Relaxed structures: amorphous SiO2/HfO2 with an oxide layer of 75% Gd and 25% Ti

Each slab has the added oxide between SiO2 below and HfO2 above. Learned potentials melted, quenched and relaxed it. DFT then relaxed only its middle, for up to 12 steps.

A slab (Gd6Hf24O109Si24Ti2), relaxed in r2SCAN:
165
Lattice="10.5 0 0 0 10.5 0 0 0 29" pbc="T T F"
O 4.412 6.795 5.273
O 7.144 5.593 5.374
O 6.762 8.245 5.412
O 9.366 8.758 5.421
O 7.743 0.365 5.607
O 1.712 7.989 5.603
O 1.966 5.513 5.809
Si 6.051 6.814 5.788
O 9.973 4.476 5.855
Si 2.872 6.86 5.994
Si 7.913 9.271 6.002
O 7.751 3.126 6.152
Si 8.308 4.665 6.178
Si 0.274 8.526 6.241
O 5.55 1.588 6.282
Si 7.18 1.645 6.482
Si 0.908 4.649 6.715
O 0.64 10.018 6.732
O 3.124 0.401 6.833
O 1.903 3.441 7.238
Si 4.538 0.977 7.4
O 5.881 6.712 7.4
O 10.245 7.582 7.441
O 8.402 5.485 7.575
O 3.268 7.054 7.571
Si 1.796 0.036 7.703
O 7.734 9.245 7.65
O 4.245 4.676 7.776
O 7.498 1.3 8.06
O 0.429 5.288 8.147
Si 3.195 3.532 8.25
Si 4.544 6.226 8.158
Si 9.655 6.299 8.226
O 5.365 10.351 8.251
O 4.045 2.17 8.358
O 1.057 1.199 8.598
Si 6.973 10.341 8.609
O 2.264 9.379 8.749
O 2.731 3.892 9.746
O 9.225 6.763 9.701
O 4.462 6.3 9.763
Si 0.653 1.207 10.165
O 7.271 10.264 10.181
O 9.691 0.573 10.393
Si 2.365 9.32 10.392
O 0.583 2.725 10.696
O 6.699 6.556 10.703
O 1.742 0.26 10.933
O 1.542 8.078 10.908
Si 1.783 3.783 11.035
Si 8.251 6.621 10.976
O 3.902 9.237 11.018
Si 8.25 0.741 11.09
Si 5.225 5.973 11.143
O 7.755 2.207 11.376
O 1.302 5.17 11.611
O 8.593 7.99 11.83
O 5.384 4.56 11.858
O 8.843 5.466 11.907
O 2.594 2.999 12.237
O 4.533 6.932 12.308
Gd 0.397 6.963 12.252
Si 4.542 8.598 12.356
O 6.141 8.945 12.524
Gd 7.426 3.936 12.607
O 8.309 10.474 12.562
Si 7.717 8.995 12.774
O 0.796 8.931 13.578
O 3.802 8.953 13.721
Si 2.238 2.918 13.783
O 6.758 5.733 13.969
O 0.907 1.969 14.115
O 2.332 4.529 14.347
O 8.143 8.525 14.296
O 10.488 5.955 14.364
Ti 0.906 10.397 14.418
O 3.466 2.218 14.556
Gd 4.802 5.641 14.598
O 8.447 3.752 14.676
Gd 8.428 5.953 15.23
Si 1.198 5.363 15.25
O 9.786 10.357 15.415
Gd 9.6 2.328 15.662
Si 8.451 9.38 15.666
Gd 4.13 9.094 15.818
O 1.989 10.407 15.899
O 7.387 0.012 16.018
O 5.332 3.794 15.969
O 1.868 6.661 15.978
O 5.473 7.235 16.012
O 0.662 4.051 16.134
O 4.935 0.594 16.242
Ti 4.278 2.293 16.169
O 8.348 8.2 16.792
O 7.867 5.495 17.438
O 2.853 2.315 17.493
O 7.99 2.255 17.534
O 0.222 1.896 17.744
O 2.885 8.86 17.707
Hf 6.535 0.494 17.753
Hf 6.522 7.227 17.823
Hf 1.479 0.132 17.883
O 2.658 5.364 17.895
O 0.327 8.971 17.852
O 5.64 9.109 17.873
O 5.435 2.2 17.971
O 5.432 5.53 18.023
O 0.138 5.611 17.98
Hf 1.554 7.173 18.026
Hf 1.392 3.813 18.128
Hf 6.634 3.881 18.067
O 8.161 0.109 18.979
Hf 9.272 1.989 19.225
O 2.859 0.319 19.312
Hf 9.178 5.614 19.283
O 8.099 7.368 19.272
Hf 4.14 9.017 19.341
Hf 9.394 8.974 19.288
Hf 3.976 2.057 19.394
Hf 3.979 5.486 19.393
O 8.099 3.844 19.477
O 2.884 7.257 19.566
O 0.104 0.275 19.731
O 0.093 3.667 19.703
O 2.81 3.686 19.683
O 5.4 7.345 19.726
O 5.365 0.323 19.751
O 5.382 3.789 19.809
O 0.134 7.305 19.787
O 4.215 2.034 21.423
O 9.468 2.032 21.398
O 4.214 5.533 21.421
O 9.467 5.531 21.398
O 4.213 9.032 21.422
O 9.467 9.032 21.398
O 1.496 2.026 21.608
O 6.741 2.035 21.606
O 1.495 5.527 21.605
O 6.741 5.532 21.607
O 1.496 9.028 21.608
O 6.739 9.033 21.609
Hf 0.382 0.277 21.886
Hf 5.626 0.284 21.904
Hf 0.382 3.777 21.884
Hf 5.626 3.783 21.904
Hf 0.381 7.278 21.884
Hf 5.626 7.282 21.904
Hf 2.962 2.026 23.006
Hf 8.219 2.032 22.986
Hf 2.961 5.527 23.003
Hf 8.219 5.531 22.986
Hf 2.962 9.027 23.005
Hf 8.217 9.031 22.986
O 1.813 0.277 23.426
O 4.257 0.281 23.378
O 7.07 0.285 23.421
O 9.509 0.282 23.354
O 1.814 3.777 23.421
O 4.257 3.78 23.38
O 7.072 3.784 23.422
O 9.512 3.779 23.354
O 1.814 7.276 23.422
O 4.257 7.278 23.379
O 7.072 7.282 23.42
O 9.511 7.282 23.353

A slab (Gd6Hf24O109Si24Ti2), relaxed in r2SCAN:
165
Lattice="10.5 0 0 0 10.5 0 0 0 29" pbc="T T F"
O 4.008 6.889 5.173
O 0.987 2.714 5.311
O 1.86 5.415 5.3
O 1.375 8.033 5.357
O 0.278 0.039 5.504
O 5.607 4.732 5.544
O 6.736 7.254 5.558
O 9.162 8.438 5.711
Si 2.464 6.873 5.77
O 5.872 1.86 5.894
Si 0.933 4.253 5.933
Si 5.41 6.345 5.868
O 9.908 4.815 6.038
Si 0.179 8.973 6.01
Si 1.073 1.298 6.163
O 6.916 9.828 6.157
Si 7.649 8.38 6.349
O 2.594 0.757 6.384
Si 6.163 3.413 6.361
O 7.766 3.491 6.38
Si 6.219 0.589 6.891
Si 8.824 4.387 7.179
O 2.664 7.051 7.39
O 1.383 4.031 7.462
O 5.21 6.527 7.466
O 4.829 0.07 7.587
O 0.377 8.959 7.609
O 0.527 1.597 7.693
Si 3.307 0.58 7.839
O 5.564 3.476 7.862
O 8.032 5.595 7.859
O 7.292 1.156 8.004
O 7.77 8.082 7.959
Si 3.836 6.4 8.317
Si 0.557 3.048 8.441
O 9.531 3.603 8.419
O 3.46 4.846 8.44
O 3.392 2.081 8.462
Si 4.21 3.451 8.725
O 2.446 10.055 8.802
Si 7.999 6.819 8.908
Si 1.041 9.28 9.021
Si 6.935 0.469 9.605
O 4.232 7.37 9.573
O 9.368 6.94 9.684
O 6.115 9.502 9.72
O 1.3 7.886 9.794
O 1.033 2.883 9.996
O 6.781 6.871 10
O 0.306 10.309 9.984
O 0.854 5.377 10.245
Si 5.61 8.009 10.209
O 4.519 3.591 10.311
O 5.994 1.52 10.435
O 8.276 0.303 10.493
Si 0.264 6.871 10.5
Si 0.524 4.034 11.09
O 9.415 3.75 11.165
Si 5.556 2.834 11.294
O 6.867 3.896 11.433
Hf 1.378 0.413 11.556
O 5.309 7.978 11.827
O 10.486 7.126 12.038
O 2.652 9.475 12.004
Si 8.664 0.397 12.085
O 2.388 1.877 12.189
Si 8.253 3.395 12.191
O 10.207 0.479 12.541
O 8.055 1.847 12.556
O 0.98 4.191 12.606
O 5.024 2.863 12.794
O 8.005 9.64 12.849
Ti 4.127 9.021 12.864
Gd 6.216 5.607 13.055
O 3.987 5.583 13.373
O 8.343 4.349 13.515
O 5.01 10.386 13.507
Gd 2.933 3.385 13.561
Gd 9.991 6.043 13.789
O 7.621 7.172 13.777
Si 8.093 8.679 14.159
O 3.451 8.036 14.359
O 1.628 5.933 14.498
Si 3.163 6.421 14.458
O 9.674 8.374 14.636
O 6.165 5.01 15.124
Hf 5.221 0.966 15.194
O 3.818 2.266 15.302
O 7.073 1.77 15.358
O 7.344 9.451 15.375
Gd 8.077 3.76 15.873
O 1.71 3.349 15.994
O 9.986 5.107 15.985
O 3.536 6.175 16.034
O 3.713 10.332 16.035
O 1.186 10.309 16.07
Ti 0.102 8.906 16.188
Hf 1.386 5.209 16.528
O 1.309 7.603 16.638
Hf 3.192 8.551 16.636
Hf 2.327 1.535 16.703
Hf 7.774 0.372 16.815
Hf 5.722 5.956 16.783
O 9.05 1.898 17.105
O 5.03 7.903 17.241
O 5.848 0.756 17.255
O 7.504 5.382 17.385
O 9.288 9.238 17.409
O 4.835 4.714 17.89
O 0.955 1.428 18.319
O 3.558 1.615 18.254
O 1.999 5.106 18.413
O 3.07 9.095 18.518
O 7.789 0.271 18.885
O 7.305 2.861 19.018
Hf 9.444 1.612 19.089
Hf 5.678 1.697 19.064
O 6.956 8.11 19.096
Hf 5.039 8.518 19.208
Hf 3.655 4.936 19.419
Gd 8.416 4.922 19.364
Hf 8.786 8.717 19.408
Gd 2.331 0.437 19.701
O 9.58 6.941 19.807
O 9.889 3.368 19.906
O 4.535 6.724 19.914
O 4.634 3.25 20.006
O 10.136 10.297 19.963
O 4.923 10.428 19.953
O 3.362 1.574 21.572
O 8.612 1.577 21.561
O 3.362 5.073 21.573
O 8.616 5.079 21.558
O 3.358 8.581 21.573
O 8.612 8.588 21.558
O 0.644 1.578 21.764
O 5.89 1.575 21.766
O 0.644 5.076 21.76
O 5.89 5.079 21.759
O 0.641 8.58 21.765
O 5.888 8.579 21.76
Hf 10.029 3.326 22.043
Hf 10.031 6.828 22.042
Hf 10.027 10.33 22.046
Hf 4.777 3.326 22.053
Hf 4.775 6.827 22.053
Hf 4.773 10.327 22.056
Hf 7.367 1.576 23.149
Hf 7.366 5.079 23.143
Hf 7.365 8.579 23.145
Hf 2.113 1.575 23.158
Hf 2.112 5.073 23.156
Hf 2.111 8.577 23.159
O 3.41 3.323 23.529
O 8.66 3.329 23.514
O 3.41 6.826 23.529
O 8.663 6.831 23.511
O 3.409 10.326 23.534
O 8.661 10.33 23.521
O 0.965 3.328 23.58
O 6.221 3.331 23.574
O 0.968 6.825 23.574
O 6.222 6.829 23.573
O 0.966 10.328 23.58
O 6.22 10.325 23.578

A slab (Gd6Hf24O109Si24Ti2), relaxed in r2SCAN:
165
Lattice="10.5 0 0 0 10.5 0 0 0 29" pbc="T T F"
O 7.545 0.778 5.097
O 10.329 0.141 5.213
O 1.851 8.677 5.325
O 4.796 1.503 5.441
O 2.401 5.958 5.543
O 2.276 0.732 5.591
O 6.737 3.185 5.609
Si 8.825 0.057 5.826
O 4.416 7.71 5.826
O 8.548 8.969 5.821
Si 6.364 1.635 5.854
Si 1.202 10.078 5.918
O 6.147 5.694 6.021
Si 2.773 7.508 5.978
O 2.776 3.269 6.101
Si 3.366 1.736 6.208
Si 2.027 4.667 6.511
O 0.393 4.509 6.557
Si 6.69 4.343 6.721
O 9.346 6.672 6.762
Si 5.548 6.995 6.782
Si 8.456 7.984 7.086
O 8.212 4.478 7.264
O 6.854 7.806 7.294
O 8.913 0.657 7.358
O 6.475 1.238 7.436
Si 9.656 5.201 7.373
O 0.888 9.844 7.509
O 2.497 7.604 7.578
O 3.584 1.217 7.724
O 5.593 3.934 7.864
O 2.55 5.073 7.999
O 4.798 6.534 8.143
Si 7.773 1.135 8.42
O 9.142 8.653 8.391
Si 3.217 6.475 8.489
Si 0.05 9.358 8.811
O 10.115 5.268 8.92
O 8.516 2.571 8.964
Si 3.084 1.436 9.249
Si 5.051 3.577 9.341
O 3.56 2.991 9.441
O 0.854 8.037 9.47
Si 9.294 3.897 9.668
O 1.634 1.341 9.843
O 7.506 0.43 9.874
O 5.912 2.386 9.993
O 3.972 0.349 10.127
O 3.191 6.824 10.067
O 8.049 4.722 10.357
O 5.048 4.809 10.391
O 10.204 9.881 10.351
O 10.396 3.452 10.684
Si 6.782 1.462 10.934
Ti 0.244 8.16 11.171
O 9.787 6.581 11.265
Si 8.349 5.886 11.443
O 7.149 6.925 11.482
Si 3.343 7.467 11.527
Si 4.319 10.421 11.616
O 4.401 8.763 11.726
O 5.922 0.349 11.82
Gd 1.372 2.495 11.755
Si 4.475 4.679 11.896
O 7.54 2.437 11.959
O 1.906 7.93 12.066
O 3.261 3.727 12.197
O 4.103 6.26 12.416
Gd 7.056 8.816 12.402
O 3.545 0.634 12.827
O 5.804 4.358 12.877
O 8.304 5.03 12.919
O 9.383 8.448 12.874
Si 7.366 3.665 13.011
O 10.205 2.572 13.261
O 7.928 10.256 13.948
O 0.182 0.089 13.973
Si 9.424 9.587 14.049
O 6.491 7.826 14.354
Ti 3.507 1.518 14.546
Si 0.2 1.691 14.472
O 1.835 2.074 14.473
O 7.487 3.065 14.478
Gd 5.19 6.051 14.571
O 4.631 2.848 15.1
Gd 8.72 6.589 15.088
O 9.313 8.777 15.463
O 3.522 0.335 15.91
O 6.78 5.23 15.943
Gd 7.113 9.379 15.925
O 10.158 1.694 15.97
O 3.642 6.021 15.989
Hf 6.381 2.971 16.057
O 10.385 5.962 16.153
O 6.419 0.967 16.366
O 7.656 7.451 17.123
Gd 0.002 0.505 17.678
O 5.18 4.185 17.697
O 1.704 9.46 17.739
O 7.473 2.679 17.79
O 1.632 4.242 17.807
Hf 3.407 5.399 17.762
O 5.335 9.518 17.837
Hf 3.434 0.083 17.854
O 8.373 10.07 17.934
Hf 0.121 5.67 18.01
Hf 6.824 5.84 18.001
O 8.673 4.991 18.176
Hf 6.723 0.758 18.409
O 2.097 1.454 18.494
O 4.853 6.648 18.523
O 4.77 1.475 18.638
O 2.023 6.669 18.609
O 10.129 7.393 18.954
O 10.115 2.135 19.115
Hf 8.555 8.566 19.318
Hf 1.461 3.084 19.421
Hf 8.546 3.34 19.414
Hf 1.439 8.416 19.382
Hf 5.272 3.204 19.499
Hf 5.295 8.339 19.465
O 7.053 7.257 19.582
O 3.392 4.102 19.82
O 3.394 9.353 19.768
O 10.441 4.5 19.929
O 6.769 4.581 19.876
O 10.345 9.698 19.891
O 6.812 9.756 19.947
O 6.952 1.99 20.003
O 5.109 3.269 21.549
O 8.612 3.271 21.548
O 1.601 8.52 21.545
O 5.11 8.519 21.545
O 8.62 8.521 21.545
O 1.608 3.269 21.552
O 1.608 0.547 21.739
O 5.11 0.544 21.741
O 8.611 0.547 21.736
O 1.607 5.795 21.741
O 5.108 5.794 21.742
O 8.609 5.797 21.737
Hf 3.356 4.68 22.035
Hf 6.859 4.68 22.032
Hf 10.357 4.678 22.032
Hf 3.357 9.933 22.028
Hf 6.862 9.932 22.026
Hf 10.36 9.928 22.03
Hf 1.608 2.013 23.134
Hf 5.11 2.016 23.131
Hf 8.611 2.014 23.13
Hf 1.606 7.267 23.129
Hf 5.109 7.266 23.128
Hf 8.611 7.266 23.128
O 3.359 3.309 23.507
O 6.861 3.308 23.503
O 10.355 3.306 23.506
O 3.355 8.559 23.496
O 6.862 8.559 23.496
O 10.36 8.558 23.508
O 3.359 0.867 23.555
O 6.86 0.867 23.554
O 10.359 0.863 23.557
O 3.357 6.12 23.557
O 6.859 6.119 23.555
O 10.356 6.115 23.557

A slab (Gd6Hf24O109Si24Ti2), relaxed in r2SCAN:
165
Lattice="10.5 0 0 0 10.5 0 0 0 29" pbc="T T F"
O 3.939 5.173 5.28
O 6.318 6.711 5.258
O 8.316 8.392 5.436
O 1.421 1.264 5.511
O 9.181 1.003 5.578
O 1.202 4.577 5.576
O 3.978 0.631 5.712
O 5.67 9.144 5.744
O 0.269 9.429 5.712
O 8.992 4.563 5.774
O 10.44 6.802 5.784
O 6.534 1.057 5.936
Si 5.37 5.598 5.949
Si 6.825 8.054 6.019
Si 0.126 0.5 6.095
O 6.305 4.277 6.106
Si 9.786 8.22 6.142
Si 2.709 4.539 6.168
Si 10.389 5.257 6.257
Si 5.329 0.082 6.387
Si 2.78 1.459 6.38
O 3.137 3.019 6.465
Si 7.97 1.132 6.659
Si 7.769 4.099 6.764
O 8.038 2.604 7.294
O 4.993 6.322 7.35
O 2.613 5.385 7.552
O 7.034 8.044 7.648
O 0.086 0.824 7.707
O 9.595 8.329 7.758
O 8.042 10.459 7.771
O 2.591 0.856 7.882
O 10.423 5.112 7.891
O 5.168 0.045 8.01
O 7.86 4.992 8.114
Si 8.206 8.943 8.336
Si 3.793 6.082 8.393
Si 1.27 0.757 8.808
Si 9.235 4.966 8.983
O 4.205 4.861 9.373
O 3.34 7.273 9.405
Si 5.221 0.792 9.454
O 4.803 2.353 9.525
O 1.044 2.093 9.652
O 9.433 3.571 9.806
O 1.564 10.021 9.801
O 8.269 9.161 9.938
O 6.716 0.782 10.045
O 9.074 6.035 10.181
Si 4.486 3.682 10.407
O 4.224 10.4 10.352
Si 10.225 2.408 10.552
Si 7.989 0.075 10.721
O 9.269 1.094 10.702
Si 2.753 10.141 10.928
Si 3.11 7.17 11.055
O 3.178 3.347 11.341
O 5.664 4.257 11.358
O 1.721 6.56 11.539
O 4.488 6.636 11.695
O 2.795 8.716 11.69
Si 8.668 5.939 11.766
O 2.369 0.838 11.918
O 0.539 2.69 11.966
O 7.106 6.441 11.996
Si 2.192 2.441 12.216
O 7.561 10.184 12.238
Si 5.661 5.641 12.275
O 8.767 4.511 12.496
O 9.612 7.009 12.547
Ti 0.845 7.918 12.733
O 0.022 9.526 12.965
Si 7.136 0.678 13.529
O 5.716 1.387 13.475
O 8.375 1.748 13.54
O 2.317 2.452 13.816
O 5.419 5.23 13.779
Gd 0.158 1.281 14.035
Gd 8.287 8.226 13.951
Ti 8.455 3.582 14.108
O 1.426 7.709 14.372
O 7.305 10.123 14.737
O 6.678 7.306 14.927
Gd 4.278 2.1 14.976
O 9.898 3.235 15.024
O 7.322 4.059 15.4
O 0.687 0.114 15.634
Hf 5.695 5.695 15.783
O 9.403 7.823 15.755
O 3.975 0.165 15.94
Gd 5.603 9.035 15.901
O 4.356 4.013 16.007
Hf 0.707 8.754 15.985
O 4.364 7.202 16.099
O 7.215 5.918 17.321
Gd 8.56 3.731 17.402
O 2.159 8.787 17.389
O 7.18 1.686 17.573
O 9.786 5.639 17.596
O 7.342 9.108 17.575
O 9.815 1.808 17.699
O 2.416 5.593 17.65
O 10.013 9.137 17.742
O 4.389 1.999 17.78
Hf 8.714 7.295 17.803
Hf 3.621 3.958 17.918
O 4.888 5.574 17.903
Hf 3.501 0.169 17.958
Hf 3.504 7.215 18.049
O 4.712 9.043 17.952
Hf 8.534 0.267 18.148
O 1.882 3.25 18.628
O 1.821 0.335 19.022
Hf 5.989 2.022 19.219
O 7.116 3.787 19.153
Gd 0.79 5.461 19.159
Hf 0.509 2.011 19.288
Hf 6.243 5.585 19.339
Hf 0.814 8.974 19.325
Hf 6.151 8.988 19.387
O 7.326 7.312 19.455
O 2.066 7.446 19.511
O 7.188 0.262 19.642
O 9.909 7.409 19.626
O 4.642 0.298 19.712
O 4.632 3.77 19.73
O 9.848 0.225 19.785
O 9.922 3.672 19.753
O 4.768 7.275 19.765
O 0.571 2.019 21.4
O 5.822 2.02 21.402
O 0.572 5.529 21.398
O 5.822 5.525 21.401
O 0.574 9.027 21.399
O 5.823 9.026 21.401
O 3.295 2.03 21.595
O 8.544 2.03 21.595
O 3.295 5.529 21.596
O 8.543 5.529 21.594
O 3.295 9.028 21.595
O 8.546 9.027 21.595
Hf 4.41 0.279 21.884
Hf 9.66 0.279 21.883
Hf 4.409 3.779 21.888
Hf 9.658 3.78 21.884
Hf 4.41 7.28 21.885
Hf 9.66 7.279 21.883
Hf 1.824 2.026 22.984
Hf 7.074 2.026 22.986
Hf 1.823 5.528 22.984
Hf 7.075 5.528 22.986
Hf 1.824 9.027 22.984
Hf 7.076 9.027 22.985
O 0.531 0.279 23.356
O 2.971 0.278 23.408
O 5.782 0.279 23.357
O 8.223 0.278 23.408
O 0.531 3.78 23.354
O 2.972 3.778 23.412
O 5.781 3.778 23.359
O 8.223 3.78 23.411
O 0.531 7.28 23.356
O 2.972 7.278 23.409
O 5.781 7.282 23.358
O 8.223 7.276 23.41

A slab (Gd6Hf24O109Si24Ti2), relaxed in r2SCAN:
165
Lattice="10.5 0 0 0 10.5 0 0 0 29" pbc="T T F"
O 1.486 5.811 5.136
O 1.448 0.438 5.429
O 2.027 2.975 5.391
O 0.643 8.482 5.492
O 9.312 0.175 5.81
O 3.98 1.221 5.807
Si 1.259 4.335 5.849
O 10.128 4.132 5.888
O 6.756 0.891 5.972
Si 1.515 7.2 6.045
Si 2.407 1.551 6.125
O 5.111 9.277 6.053
Si 0.287 9.986 6.051
O 3.102 7.544 6.258
Si 5.26 0.381 6.377
Si 8.188 0.898 6.784
Si 4.492 8.036 6.936
O 8.543 2.497 7.111
Si 9.067 4.085 7.144
O 7.865 5.227 7.065
O 5.612 6.841 7.132
O 1.867 4.511 7.352
O 0.76 6.857 7.451
O 0.387 9.993 7.674
O 2.063 1.444 7.755
Si 6.961 6.324 7.93
O 5.217 0.581 7.978
O 8.077 10.421 8.13
Si 0.943 5.465 8.272
O 10.018 4.666 8.395
O 7.754 7.709 8.363
O 4.125 8.691 8.393
Si 0.948 0.635 8.676
O 10.259 1.671 9.095
Si 7.708 9.155 9.056
Si 4.861 9.972 9.086
O 6.702 5.505 9.335
O 6.201 9.283 9.57
O 8.249 3.345 9.847
O 1.427 5.876 9.768
O 1.596 0.007 10.006
O 4.246 0.235 10.315
Si 9.667 2.641 10.253
Si 7.219 4.458 10.489
O 8.358 9.157 10.541
O 0.327 3.603 10.917
O 5.905 3.651 11.026
O 1.653 8.138 11.089
Si 1.227 6.578 11.239
Si 1.646 9.71 11.433
O 9.474 1.855 11.7
O 7.953 5.186 11.733
O 10.18 6.568 11.747
Si 4.517 0.004 11.892
Si 7.383 9.037 11.878
O 5.773 9.435 12.091
O 0.311 10.144 12.223
O 2.248 5.951 12.35
O 3.023 10.011 12.32
O 5 1.475 12.422
Si 0.103 2.9 12.426
Si 5.255 3.12 12.409
O 7.707 7.589 12.498
Si 8.797 6.308 12.581
O 3.902 3.932 12.782
O 8.053 10.19 12.811
O 1.463 2.191 12.975
Si 9.625 10.399 13.282
O 9.976 3.871 13.487
Si 3.104 5.208 13.516
O 6.31 3.248 13.622
O 9.335 1.224 14.208
O 9.098 6.205 14.169
Gd 6.957 1.204 14.409
O 4.225 6.016 14.381
O 9.948 9.322 14.438
O 2.074 4.455 14.557
Ti 2.228 2.478 14.655
O 5.188 10.339 14.769
O 2.183 0.556 15.13
O 3.973 2.416 15.348
Gd 5.545 4.271 15.508
Gd 10.298 4.503 15.508
Gd 5.407 8.068 15.577
Gd 9.342 7.76 15.789
Ti 3.852 0.458 15.871
Gd 10.374 0.482 16.046
O 0.969 2.571 16.018
O 7.054 2.574 16.072
O 6.686 6.131 16.071
O 7.337 9.204 16.069
O 0.55 6.316 16.477
O 3.661 9.254 16.583
O 0.465 9.002 16.868
O 5.994 0.717 17.845
O 8.654 0.709 17.787
O 3.291 0.96 17.78
O 5.814 4.215 17.8
O 3.078 4.263 17.831
O 8.38 4.342 17.816
O 5.754 7.826 17.808
O 0.53 4.138 17.916
O 8.42 7.644 17.926
Hf 1.737 5.849 18.045
Hf 2.034 9.505 17.98
O 0.852 0.782 18.053
Hf 7.069 2.507 18.092
Hf 7 5.994 18.09
O 2.762 7.585 18.149
Hf 7.1 9.515 18.09
Hf 1.784 2.564 18.27
Hf 4.561 0.739 19.415
Hf 4.416 4.261 19.406
Hf 9.628 4.251 19.409
O 0.303 6.136 19.421
Hf 4.386 7.75 19.419
Hf 9.825 0.687 19.454
O 5.535 6.021 19.533
Hf 9.652 7.781 19.512
O 0.388 9.329 19.508
O 5.582 2.506 19.581
O 5.598 9.472 19.616
O 0.325 2.504 19.718
O 8.315 2.511 19.785
O 8.324 9.519 19.83
O 3.097 9.576 19.803
O 3.053 2.523 19.864
O 3.04 5.863 19.903
O 8.275 5.958 19.884
O 4.191 0.738 21.52
O 9.438 0.748 21.509
O 4.195 4.241 21.518
O 9.44 4.245 21.512
O 4.196 7.733 21.523
O 9.443 7.742 21.513
O 1.664 0.733 21.704
O 6.911 0.748 21.712
O 1.665 4.233 21.706
O 6.913 4.25 21.717
O 1.669 7.732 21.711
O 6.913 7.745 21.716
Hf 2.781 2.485 21.998
Hf 8.027 2.498 21.997
Hf 2.783 5.981 22.001
Hf 8.028 5.997 22.001
Hf 2.781 9.484 22.003
Hf 8.026 9.497 21.995
Hf 0.191 0.736 23.093
Hf 5.443 0.743 23.106
Hf 0.192 4.234 23.096
Hf 5.442 4.243 23.108
Hf 0.193 7.734 23.097
Hf 5.444 7.741 23.11
O 1.34 2.482 23.519
O 4.148 2.493 23.475
O 6.591 2.494 23.528
O 9.399 2.493 23.469
O 1.338 5.981 23.52
O 4.145 5.985 23.483
O 6.59 5.997 23.534
O 9.397 5.991 23.474
O 1.336 9.483 23.52
O 4.145 9.49 23.482
O 6.588 9.495 23.525
O 9.396 9.497 23.467
